Relaxed point defects in Mo3S4 (R-3)

Each is one defect in a periodic cell, named by the atoms that it adds and removes. Nearby atoms may have rearranged, and its site needn't be the most stable one. Unless it was free, the lattice is the bulk crystal's, which may come from another functional.

One S vacancy (Mo24S31), relaxed in r2SCAN:
55
Lattice="0 0 -10.9553 -9.2432 5.3366 -3.6518 0 10.6731 3.6518" pbc="T T T"
S -5.876 5.211 -11.875
Mo -3.778 3.958 -11.6
Mo -8.567 9.27 -11.582
Mo -8.368 11.944 -11.59
Mo -7.67 5.214 -10.247
S -2.78 5.534 -10.037
S -7.653 7.625 -10.037
S -7.431 13.571 -10.032
S -9.242 10.67 -9.737
S -4.594 8.022 -8.54
S -1.2 7.835 -8.26
S -1.575 2.979 -8.223
S -6.45 5.098 -8.206
S -6.211 11.038 -8.244
Mo -1.538 5.422 -7.948
Mo -8.369 6.622 -7.94
Mo -3.958 11.948 -7.938
Mo -6.175 13.458 -7.931
Mo -5.472 6.752 -6.686
Mo -3.05 7.908 -6.696
Mo -5.28 9.414 -6.686
Mo -0.681 1.424 -6.595
S -3.402 5.498 -6.385
S -7.397 8.233 -6.384
S -3.018 10.323 -6.38
S -8.057 13.488 -6.385
S -4.625 13.342 -6.086
S -4.65 2.684 -4.889
S -1.19 2.538 -4.555
S -6.185 5.716 -4.608
S -1.792 7.82 -4.571
S -5.822 10.533 -4.592
Mo -3.927 6.63 -4.297
Mo -6.16 8.127 -4.286
Mo -3.744 9.292 -4.279
Mo -8.567 14.61 -4.288
Mo -3.111 2.558 -3.035
Mo -5.323 4.077 -3.044
Mo -7.693 10.539 -3.035
Mo -0.893 9.372 -2.943
S -3.061 4.977 -2.733
S -8.037 8.126 -2.728
S -2.777 10.906 -2.734
S -7.658 12.963 -2.732
S 0 0 -2.436
S -4.619 8.008 -2.434
S 0.001 5.304 -1.237
S -1.858 2.459 -0.956
S -1.603 8.373 -0.903
S -6.454 10.449 -0.94
Mo -1.551 10.787 -0.636
Mo -0.869 4.024 0.608
Mo -0.66 6.7 0.617
Mo -5.513 12.066 0.617
S -3.432 10.823 0.92
